Relaxed surfaces of PoSe3 (P-3m1)

Miller indices refer to the conventional cell with roughly a = 8.0 Å, c = 5.9 Å. A slab's termination, or an adsorbate's site, needn't be the most stable one. Unless it was free, the lattice is the bulk crystal's, which may come from another functional.

A (0001) slab (6 Po and 18 Se atoms), relaxed in r2SCAN+rVV10 with the first 8 atoms held:
24
Lattice="7.9643 0 0 -3.9821 6.8973 0 0 0 23.8489" pbc="T T F"
Se 0 2.15 10.511
Se -2.12 5.822 10.511
Se 2.12 5.822 10.511
Se 3.982 2.299 10.62
Se 0 4.598 13.229
Se 1.862 1.075 13.338
Se 6.102 1.075 13.338
Se 3.982 4.747 13.338
Se 0 4.598 7.181
Se 1.853 1.07 7.263
Se 6.111 1.07 7.263
Se 3.982 4.758 7.263
Se 0 0 8.882
Po 3.982 0 8.886
Po -1.991 3.449 8.886
Po 1.991 3.449 8.886
Se 0 0 14.967
Po 3.982 0 14.963
Po -1.991 3.449 14.963
Po 1.991 3.449 14.963
Se 0 2.14 16.586
Se -2.129 5.827 16.586
Se 2.129 5.827 16.586
Se 3.982 2.299 16.668
